Relaxed surfaces of NbMnCo4 (F-43m)

Miller indices refer to the conventional cell with roughly a = 6.6 Å. A slab's termination, or an adsorbate's site, needn't be the most stable one. Unless it was free, the lattice is the bulk crystal's, which may come from another functional.

A (110) slab (16 Co, 4 Mn and 4 Nb atoms, net moment 37.9 μB), relaxed in r2SCAN with the first 12 atoms held:
24
Lattice="4.7193 0 0 0 6.6741 0 0 0 23.0443" pbc="T T F"
Co 0 2.595 6.226
Co 2.36 5.593 6.241
Co 1.177 0.804 7.265
Co 3.542 0.804 7.265
Nb 2.36 3.309 7.415
Mn 0 4.993 7.363
Co 0 2.507 8.511
Co 2.36 5.844 8.5
Nb 0 0 9.685
Mn 2.36 1.669 9.685
Co 1.174 4.167 9.685
Co 3.545 4.167 9.685
Co 0 2.509 10.878
Co 2.36 5.868 10.868
Co 1.19 0.847 12.019
Co 3.53 0.847 12.019
Nb 2.36 3.372 12.011
Mn 0 4.99 12.007
Co 2.36 5.911 13.318
Co 0 2.444 13.369
Nb 0 6.634 14.143
Mn 2.36 1.719 14.292
Co 1.199 4.157 14.278
Co 3.52 4.157 14.278

A (110) slab (16 Co, 4 Mn and 4 Nb atoms, net moment 38 μB), relaxed in r2SCAN with the first 12 atoms held:
24
Lattice="4.7193 0 0 0 6.6741 0 0 0 23.0443" pbc="T T F"
Mn 2.36 1.706 6.223
Co 1.198 4.144 6.246
Co 3.521 4.144 6.246
Nb 0 6.626 6.367
Co 0 2.432 7.167
Co 2.36 5.901 7.208
Co 1.185 0.83 8.5
Co 3.534 0.83 8.5
Nb 2.36 3.337 8.5
Mn 0 5.006 8.5
Co 0 2.507 9.685
Co 2.36 5.844 9.674
Co 1.174 4.165 10.835
Co 3.545 4.165 10.835
Nb 0 6.656 10.835
Mn 2.36 1.654 10.85
Co 0 2.476 12.035
Co 2.36 5.841 12.067
Nb 2.36 3.3 13.111
Mn 0 4.982 13.163
Co 1.177 0.795 13.29
Co 3.542 0.795 13.29
Co 0 2.602 14.32
Co 2.36 5.555 14.315

A (110) slab with O added as an adsorbate (32 Co, 8 Mn, 8 Nb and 1 O atoms, net moment 76.5 μB), relaxed in r2SCAN with the first 24 atoms held:
49
Lattice="4.7193 6.6741 0 -4.7193 6.6741 0 0 0 23.0443" pbc="T T F"
Co -1.198 4.144 6.246
Co 1.198 4.144 6.246
Mn -2.36 8.38 6.223
Mn 2.36 8.38 6.223
Co -1.198 10.818 6.246
Co 1.198 10.818 6.246
Nb 0 6.626 6.367
Nb 0 13.3 6.367
Co 0 2.432 7.167
Co -2.36 5.901 7.208
Co 2.36 5.901 7.208
Co 0 9.106 7.167
Nb -2.36 3.337 8.5
Nb 2.36 3.337 8.5
Mn 0 5.006 8.5
Co -3.534 7.504 8.5
Co -1.185 7.504 8.5
Co 1.185 7.504 8.5
Co 3.534 7.504 8.5
Mn 0 11.68 8.5
Co 0 2.507 9.685
Co -2.36 5.844 9.674
Co 2.36 5.844 9.674
Co 0 9.181 9.685
Co -1.161 4.188 10.834
Mn -2.366 8.313 10.848
Mn 2.357 8.331 10.812
Co -1.191 10.827 10.848
Co 1.172 10.857 10.816
Nb -0.008 13.331 10.84
Co 1.187 4.149 10.905
Nb 0.025 6.663 10.858
Co -0.016 2.456 12.026
Co -0.038 9.153 12.029
Co -2.338 5.874 12.071
Co 2.377 5.871 12.052
Nb 2.339 9.997 13.046
Mn -0.066 11.686 13.128
Mn -0.05 5.066 13.217
Nb -2.38 9.909 13.217
Co -3.563 7.438 13.276
Co 1.126 7.536 13.266
Co -1.212 7.49 13.387
Co 3.531 7.526 13.358
Co 0.212 9.488 14.337
Co -0.115 2.714 14.406
Co -2.591 5.469 14.353
Co 2.218 5.796 14.357
O 1.28 4.09 14.663

A (110) slab with O added as an adsorbate (32 Co, 8 Mn, 8 Nb and 1 O atoms, net moment 76.6 μB), relaxed in r2SCAN with the first 24 atoms held:
49
Lattice="4.7193 6.6741 0 -4.7193 6.6741 0 0 0 23.0443" pbc="T T F"
Co 0 2.595 6.226
Co -2.36 5.593 6.241
Co 2.36 5.593 6.241
Co 0 9.269 6.226
Co -3.542 7.478 7.265
Co -1.177 7.478 7.265
Co 1.177 7.478 7.265
Co 3.542 7.478 7.265
Mn 0 4.993 7.363
Nb -2.36 9.983 7.415
Nb 2.36 9.983 7.415
Mn 0 11.667 7.363
Co 0 2.507 8.511
Co -2.36 5.844 8.5
Co 2.36 5.844 8.5
Co 0 9.181 8.511
Nb 0 0 9.685
Co -1.174 4.167 9.685
Co 1.174 4.167 9.685
Nb 0 6.674 9.685
Mn -2.36 8.343 9.685
Mn 2.36 8.343 9.685
Co -1.174 10.841 9.685
Co 1.174 10.841 9.685
Co -0.003 2.511 10.902
Co -2.362 5.867 10.871
Co 2.359 5.869 10.858
Co 0.005 9.181 10.866
Nb -2.369 3.369 12.038
Nb 2.347 3.364 12.002
Mn -0.009 4.992 11.998
Co -1.197 7.54 12.001
Co 1.202 7.543 12.011
Co 3.535 7.515 12.036
Mn -0.001 11.642 11.979
Co -3.546 7.508 12.051
Co -2.371 5.93 13.313
Co 2.352 5.917 13.282
Co 0.028 2.472 13.426
Co 0.033 9.132 13.352
Nb 0.015 6.691 14.12
Co 1.228 4.202 14.202
Nb 4.626 6.561 14.242
Co -1.188 4.273 14.26
Mn -2.313 8.378 14.288
Co -1.169 10.793 14.283
Co 1.216 10.82 14.326
Mn 2.388 8.421 14.401
O -0.612 1.381 15.263

A (110) slab (32 Co, 8 Mn and 8 Nb atoms, net moment 76 μB), relaxed in r2SCAN with the first 24 atoms held:
48
Lattice="4.7193 6.6741 0 -4.7193 6.6741 0 0 0 23.0443" pbc="T T F"
Co -1.198 4.144 6.246
Co 1.198 4.144 6.246
Mn -2.36 8.38 6.223
Mn 2.36 8.38 6.223
Co -1.198 10.818 6.246
Co 1.198 10.818 6.246
Nb 0 6.626 6.367
Nb 0 13.3 6.367
Co 0 2.432 7.167
Co -2.36 5.901 7.208
Co 2.36 5.901 7.208
Co 0 9.106 7.167
Nb -2.36 3.337 8.5
Nb 2.36 3.337 8.5
Mn 0 5.006 8.5
Co -3.534 7.504 8.5
Co -1.185 7.504 8.5
Co 1.185 7.504 8.5
Co 3.534 7.504 8.5
Mn 0 11.68 8.5
Co 0 2.507 9.685
Co -2.36 5.844 9.674
Co 2.36 5.844 9.674
Co 0 9.181 9.685
Co -1.173 4.173 10.827
Co 1.177 4.15 10.834
Nb 0.013 6.657 10.839
Mn -2.359 8.321 10.845
Mn 2.358 8.323 10.849
Co -1.175 10.833 10.83
Co 1.173 10.85 10.827
Nb -0.005 13.331 10.834
Co 0.011 2.476 12.04
Co -0.021 9.145 12.037
Co 2.351 5.797 12.073
Co -2.345 5.861 12.061
Nb -2.341 9.907 13.107
Nb 2.346 10.009 13.087
Mn 0.001 4.985 13.171
Mn -0.016 11.678 13.16
Co -3.535 7.427 13.321
Co 1.145 7.495 13.26
Co 3.544 7.495 13.256
Co -1.182 7.432 13.36
Co -0.106 2.63 14.308
Co 2.367 5.715 14.294
Co 0.154 9.399 14.318
Co -2.43 5.486 14.36
